Relaxed structures from a DFT study of B at the Σ7 (321)[-111] symmetric tilt grain boundary in fcc Rh

They can include metastable forms and reference structures, such as a clean host or a free molecule. Learned potentials proposed many of the starting structures, and made any amorphous part.

A slab (1 B and 143 Rh atoms, net moment 1.8 μB), relaxed in r2SCAN with the first 24 atoms held:
144
Lattice="8.7772 -4.1051 0 2.1943 8.2103 0 0 0 36.84" pbc="T T F"
Rh 3.808 -0.15 16.514
Rh 1.614 3.955 16.514
Rh 8.196 3.955 16.514
Rh 6.025 -1.67 17.04
Rh 3.83 2.435 17.04
Rh 10.413 2.435 17.04
Rh 8.342 -2.913 17.57
Rh 6.148 1.192 17.57
Rh 3.953 5.297 17.57
Rh 1.571 -0.426 17.893
Rh 8.153 -0.427 17.893
Rh 5.959 3.678 17.893
Rh 4.862 -0.426 18.942
Rh 2.667 3.678 18.942
Rh 9.25 3.678 18.942
Rh 2.856 1.192 19.265
Rh 9.439 1.192 19.265
Rh 7.245 5.297 19.265
Rh 9.316 -1.67 19.795
Rh 7.122 2.435 19.795
Rh 4.927 6.54 19.795
Rh 0.517 -0.15 20.321
Rh 7.099 -0.15 20.321
Rh 4.905 3.955 20.321
Rh 1.697 0.467 6.492
Rh 8.28 0.466 6.492
Rh 6.085 4.572 6.492
Rh 3.847 -1.026 6.951
Rh 1.652 3.079 6.951
Rh 8.235 3.08 6.951
Rh 6.038 -2.503 7.415
Rh 3.844 1.602 7.415
Rh 1.649 5.707 7.415
Rh 6.043 0.14 7.868
Rh 3.848 4.245 7.868
Rh 10.431 4.245 7.868
Rh 8.214 -1.349 8.345
Rh 6.02 2.756 8.345
Rh 3.826 6.862 8.345
Rh 1.636 1.313 8.911
Rh 8.219 1.313 8.911
Rh 6.025 5.418 8.911
Rh 3.849 -0.137 9.418
Rh 1.655 3.968 9.418
Rh 8.238 3.968 9.418
Rh 6.048 -1.598 9.922
Rh 3.853 2.507 9.922
Rh 10.436 2.507 9.922
Rh 8.238 -3.061 10.416
Rh 6.044 1.044 10.416
Rh 3.849 5.149 10.416
Rh 1.642 -0.428 10.938
Rh 8.225 -0.428 10.938
Rh 6.031 3.677 10.938
Rh 1.642 2.211 11.424
Rh 8.225 2.211 11.424
Rh 6.031 6.316 11.424
Rh 3.842 0.738 11.919
Rh 1.648 4.844 11.919
Rh 8.231 4.843 11.919
Rh 6.029 -0.746 12.453
Rh 3.835 3.359 12.453
Rh 10.418 3.359 12.454
Rh 8.235 -2.213 12.944
Rh 6.04 1.893 12.944
Rh 3.846 5.998 12.944
Rh 1.652 0.436 13.453
Rh 8.235 0.436 13.453
Rh 6.04 4.541 13.453
Rh 3.846 -1.023 13.973
Rh 1.652 3.082 13.972
Rh 8.235 3.082 13.973
Rh 6.037 -2.489 14.482
Rh 3.843 1.616 14.482
Rh 1.649 5.722 14.482
Rh 6.024 0.14 15.004
Rh 3.83 4.245 15.003
Rh 10.412 4.246 15.004
Rh 8.221 -1.332 15.466
Rh 6.027 2.772 15.466
Rh 3.832 6.878 15.466
Rh 1.653 1.333 15.987
Rh 8.236 1.333 15.987
Rh 6.041 5.438 15.987
Rh 7.138 -2.771 20.848
Rh 4.943 1.334 20.849
Rh 2.751 5.436 20.848
Rh 4.928 -1.33 21.369
Rh 2.736 2.774 21.369
Rh 9.317 2.775 21.366
Rh 2.733 0.143 21.834
Rh 9.314 0.141 21.829
Rh 7.118 4.248 21.831
Rh 0.552 1.619 22.349
Rh 7.133 1.619 22.35
Rh 4.941 5.725 22.361
Rh 7.135 -1.021 22.861
Rh 4.942 3.085 22.864
Rh 2.746 7.188 22.86
Rh 4.941 0.441 23.384
Rh 2.745 4.542 23.383
Rh 9.329 4.542 23.378
Rh 4.939 -2.211 23.891
Rh 2.747 1.897 23.892
Rh 9.323 1.893 23.888
Rh 2.738 -0.744 24.388
Rh 9.317 -0.742 24.379
Rh 7.121 3.361 24.382
Rh 0.548 0.743 24.916
Rh 7.13 0.745 24.908
Rh 4.933 4.845 24.928
Rh 7.128 -1.899 25.401
Rh 4.929 2.218 25.427
Rh 2.744 6.323 25.384
Rh 4.946 -0.423 25.898
Rh 2.735 3.682 25.893
Rh 9.323 3.674 25.888
Rh 2.758 1.034 26.404
Rh 9.334 1.048 26.421
Rh 7.133 5.147 26.423
Rh 9.343 -1.594 26.902
Rh 7.143 2.514 26.922
Rh 4.951 6.614 26.924
Rh 0.561 -0.147 27.415
Rh 7.135 -0.147 27.4
Rh 4.943 3.973 27.442
Rh 7.12 -2.802 27.913
Rh 4.929 1.309 27.932
Rh 2.681 5.454 27.958
Rh 4.941 -1.346 28.455
Rh 2.693 2.743 28.516
Rh 9.31 2.768 28.495
Rh 9.293 0.116 28.931
Rh 2.751 0.141 28.969
Rh 7.145 4.253 28.98
Rh 0.528 1.615 29.416
Rh 7.169 1.574 29.404
B 3.57 4.331 29.413
Rh 4.97 5.777 29.508
Rh 7.122 -1.037 29.883
Rh 2.746 7.274 29.88
Rh 5.023 3.014 29.96
Rh 4.999 0.437 30.337
Rh 9.349 4.594 30.352

A slab (1 B and 143 Rh atoms, net moment 1.7 μB), relaxed in r2SCAN with the first 24 atoms held:
144
Lattice="8.7772 -4.1051 0 2.1943 8.2103 0 0 0 36.84" pbc="T T F"
Rh 3.808 -0.15 16.514
Rh 1.614 3.955 16.514
Rh 8.196 3.955 16.514
Rh 6.025 -1.67 17.04
Rh 3.83 2.435 17.04
Rh 10.413 2.435 17.04
Rh 8.342 -2.913 17.57
Rh 6.148 1.192 17.57
Rh 3.953 5.297 17.57
Rh 1.571 -0.426 17.893
Rh 8.153 -0.427 17.893
Rh 5.959 3.678 17.893
Rh 4.862 -0.426 18.942
Rh 2.667 3.678 18.942
Rh 9.25 3.678 18.942
Rh 2.856 1.192 19.265
Rh 9.439 1.192 19.265
Rh 7.245 5.297 19.265
Rh 9.316 -1.67 19.795
Rh 7.122 2.435 19.795
Rh 4.927 6.54 19.795
Rh 0.517 -0.15 20.321
Rh 7.099 -0.15 20.321
Rh 4.905 3.955 20.321
Rh 1.697 0.467 6.493
Rh 8.28 0.466 6.493
Rh 6.086 4.572 6.493
Rh 3.847 -1.025 6.952
Rh 1.653 3.079 6.952
Rh 8.236 3.08 6.952
Rh 6.038 -2.503 7.415
Rh 3.844 1.602 7.415
Rh 1.649 5.707 7.415
Rh 6.043 0.14 7.869
Rh 3.848 4.245 7.869
Rh 10.431 4.245 7.869
Rh 8.214 -1.349 8.346
Rh 6.02 2.756 8.346
Rh 3.826 6.862 8.345
Rh 1.636 1.313 8.911
Rh 8.219 1.313 8.911
Rh 6.025 5.418 8.911
Rh 3.85 -0.137 9.419
Rh 1.655 3.968 9.419
Rh 8.238 3.968 9.419
Rh 6.048 -1.598 9.922
Rh 3.854 2.507 9.922
Rh 10.436 2.507 9.922
Rh 8.238 -3.061 10.417
Rh 6.044 1.044 10.417
Rh 3.849 5.149 10.417
Rh 1.643 -0.428 10.939
Rh 8.225 -0.428 10.939
Rh 6.031 3.677 10.939
Rh 1.642 2.211 11.424
Rh 8.225 2.211 11.425
Rh 6.031 6.316 11.424
Rh 3.842 0.738 11.92
Rh 1.648 4.844 11.92
Rh 8.231 4.843 11.92
Rh 6.029 -0.746 12.454
Rh 3.835 3.359 12.454
Rh 10.418 3.359 12.454
Rh 8.235 -2.213 12.944
Rh 6.04 1.893 12.944
Rh 3.846 5.998 12.945
Rh 1.652 0.436 13.453
Rh 8.235 0.436 13.453
Rh 6.041 4.541 13.453
Rh 3.847 -1.023 13.973
Rh 1.652 3.082 13.973
Rh 8.235 3.082 13.973
Rh 6.037 -2.489 14.482
Rh 3.843 1.617 14.482
Rh 1.649 5.722 14.482
Rh 6.024 0.14 15.004
Rh 3.83 4.246 15.004
Rh 10.412 4.246 15.004
Rh 8.221 -1.332 15.466
Rh 6.027 2.773 15.466
Rh 3.832 6.878 15.466
Rh 1.653 1.333 15.987
Rh 8.236 1.333 15.987
Rh 6.041 5.438 15.987
Rh 7.138 -2.771 20.847
Rh 2.75 5.438 20.848
Rh 4.944 1.333 20.85
Rh 4.928 -1.33 21.369
Rh 2.737 2.772 21.37
Rh 9.32 2.776 21.367
Rh 2.732 0.142 21.833
Rh 9.315 0.142 21.829
Rh 7.119 4.247 21.83
Rh 0.552 1.616 22.349
Rh 7.134 1.619 22.351
Rh 4.943 5.728 22.357
Rh 7.138 -1.022 22.859
Rh 4.942 3.082 22.87
Rh 2.748 7.185 22.873
Rh 4.944 0.437 23.384
Rh 2.746 4.544 23.375
Rh 9.329 4.542 23.38
Rh 4.941 -2.208 23.891
Rh 2.747 1.897 23.89
Rh 9.326 1.89 23.888
Rh 2.739 -0.737 24.397
Rh 9.32 -0.741 24.379
Rh 7.123 3.358 24.381
Rh 0.546 0.744 24.919
Rh 7.13 0.741 24.911
Rh 4.939 4.84 24.907
Rh 7.127 -1.891 25.399
Rh 4.927 2.213 25.429
Rh 2.739 6.318 25.402
Rh 4.941 -0.421 25.915
Rh 2.748 3.685 25.889
Rh 9.322 3.673 25.886
Rh 2.746 1.037 26.409
Rh 9.342 1.046 26.418
Rh 7.141 5.148 26.412
Rh 9.341 -1.591 26.903
Rh 7.141 2.507 26.923
Rh 4.953 6.605 26.908
Rh 0.565 -0.146 27.417
Rh 7.122 -0.138 27.416
Rh 4.943 3.982 27.434
Rh 7.142 -2.795 27.904
Rh 4.93 1.313 27.936
Rh 2.735 5.411 27.98
Rh 4.932 -1.355 28.488
Rh 9.319 2.758 28.469
Rh 2.691 2.855 28.486
Rh 9.302 0.147 28.919
Rh 7.171 4.257 28.941
Rh 2.702 0.09 29.012
Rh 0.538 1.613 29.422
Rh 7.143 1.605 29.434
Rh 4.936 5.696 29.401
Rh 7.173 -1.047 29.864
B 3.589 1.696 29.882
Rh 5.007 3.147 29.94
Rh 2.725 7.212 29.866
Rh 9.352 4.577 30.339
Rh 5.045 0.395 30.432

A slab (1 B and 144 Rh atoms, net moment 0.6 μB), relaxed in r2SCAN with the first 24 atoms held:
145
Lattice="8.7772 -4.1051 0 2.1943 8.2103 0 0 0 36.84" pbc="T T F"
Rh 3.808 -0.15 16.514
Rh 1.614 3.955 16.514
Rh 8.196 3.955 16.514
Rh 6.025 -1.67 17.04
Rh 3.83 2.435 17.04
Rh 10.413 2.435 17.04
Rh 8.342 -2.913 17.57
Rh 6.148 1.192 17.57
Rh 3.953 5.297 17.57
Rh 1.571 -0.426 17.893
Rh 8.153 -0.427 17.893
Rh 5.959 3.678 17.893
Rh 4.862 -0.426 18.942
Rh 2.667 3.678 18.942
Rh 9.25 3.678 18.942
Rh 2.856 1.192 19.265
Rh 9.439 1.192 19.265
Rh 7.245 5.297 19.265
Rh 9.316 -1.67 19.795
Rh 7.122 2.435 19.795
Rh 4.927 6.54 19.795
Rh 0.517 -0.15 20.321
Rh 7.099 -0.15 20.321
Rh 4.905 3.955 20.321
Rh 1.738 0.392 6.396
Rh 8.239 0.526 6.465
Rh 6.058 4.565 6.487
B 9.055 -2.41 6.921
Rh 8.191 3.064 6.929
Rh 1.683 3.155 6.854
Rh 3.892 -1.042 6.965
Rh 6.014 -2.513 7.394
Rh 3.843 1.602 7.394
Rh 1.649 5.704 7.415
Rh 10.377 4.2 7.824
Rh 6.035 0.166 7.851
Rh 3.864 4.252 7.888
Rh 3.836 6.857 8.339
Rh 8.166 -1.289 8.375
Rh 6.011 2.76 8.352
Rh 1.643 1.306 8.893
Rh 8.223 1.319 8.915
Rh 6.038 5.418 8.918
Rh 3.848 -0.129 9.408
Rh 1.661 3.974 9.41
Rh 8.241 3.97 9.415
Rh 6.042 -1.595 9.922
Rh 3.845 2.506 9.909
Rh 10.442 2.503 9.933
Rh 8.233 -3.065 10.422
Rh 6.044 1.045 10.418
Rh 3.85 5.148 10.417
Rh 1.639 -0.426 10.925
Rh 6.028 3.675 10.939
Rh 8.229 -0.423 10.958
Rh 1.636 2.207 11.406
Rh 8.224 2.212 11.427
Rh 6.028 6.321 11.425
Rh 3.84 0.74 11.917
Rh 1.647 4.837 11.927
Rh 8.226 4.846 11.919
Rh 6.025 -0.741 12.456
Rh 3.833 3.358 12.452
Rh 10.417 3.362 12.451
Rh 8.233 -2.209 12.945
Rh 6.038 1.895 12.945
Rh 3.843 6 12.942
Rh 1.652 0.436 13.449
Rh 8.232 0.441 13.465
Rh 6.038 4.543 13.452
Rh 3.846 -1.022 13.972
Rh 1.651 3.081 13.965
Rh 8.234 3.085 13.971
Rh 6.036 -2.489 14.481
Rh 3.842 1.617 14.481
Rh 1.649 5.723 14.481
Rh 6.023 0.141 15.005
Rh 3.829 4.246 15.003
Rh 10.412 4.246 15.003
Rh 8.222 -1.334 15.465
Rh 6.026 2.775 15.466
Rh 3.832 6.879 15.465
Rh 1.653 1.333 15.985
Rh 8.236 1.333 15.988
Rh 6.04 5.439 15.986
Rh 7.139 -2.773 20.848
Rh 4.944 1.333 20.848
Rh 2.75 5.438 20.848
Rh 4.929 -1.332 21.369
Rh 2.735 2.773 21.369
Rh 9.318 2.773 21.369
Rh 2.732 0.14 21.832
Rh 9.315 0.14 21.831
Rh 7.121 4.246 21.831
Rh 0.551 1.616 22.353
Rh 7.134 1.616 22.353
Rh 4.94 5.721 22.353
Rh 7.137 -1.023 22.863
Rh 4.943 3.082 22.863
Rh 2.749 7.187 22.863
Rh 4.943 0.436 23.382
Rh 2.748 4.541 23.382
Rh 9.332 4.541 23.382
Rh 4.942 -2.212 23.891
Rh 2.748 1.893 23.891
Rh 9.331 1.893 23.891
Rh 2.737 -0.746 24.382
Rh 9.32 -0.746 24.382
Rh 7.125 3.359 24.382
Rh 0.55 0.739 24.916
Rh 7.133 0.739 24.916
Rh 4.939 4.844 24.916
Rh 7.127 -1.894 25.411
Rh 4.933 2.211 25.411
Rh 2.739 6.316 25.412
Rh 4.933 -0.428 25.897
Rh 2.739 3.677 25.897
Rh 9.321 3.677 25.897
Rh 2.751 1.044 26.419
Rh 9.334 1.044 26.419
Rh 7.14 5.149 26.419
Rh 9.338 -1.598 26.914
Rh 7.144 2.508 26.914
Rh 4.95 6.613 26.914
Rh 0.557 -0.137 27.417
Rh 7.14 -0.137 27.417
Rh 4.946 3.968 27.417
Rh 7.121 -2.792 27.925
Rh 4.926 1.313 27.925
Rh 2.732 5.418 27.925
Rh 4.922 -1.349 28.49
Rh 2.727 2.757 28.491
Rh 9.31 2.757 28.491
Rh 2.75 0.14 28.967
Rh 9.333 0.14 28.967
Rh 7.139 4.245 28.967
Rh 0.551 1.603 29.421
Rh 7.134 1.603 29.421
Rh 4.939 5.708 29.421
Rh 7.137 -1.025 29.884
Rh 4.943 3.08 29.884
Rh 2.748 7.185 29.884
Rh 4.987 0.467 30.343
Rh 2.793 4.572 30.343
Rh 9.376 4.572 30.343
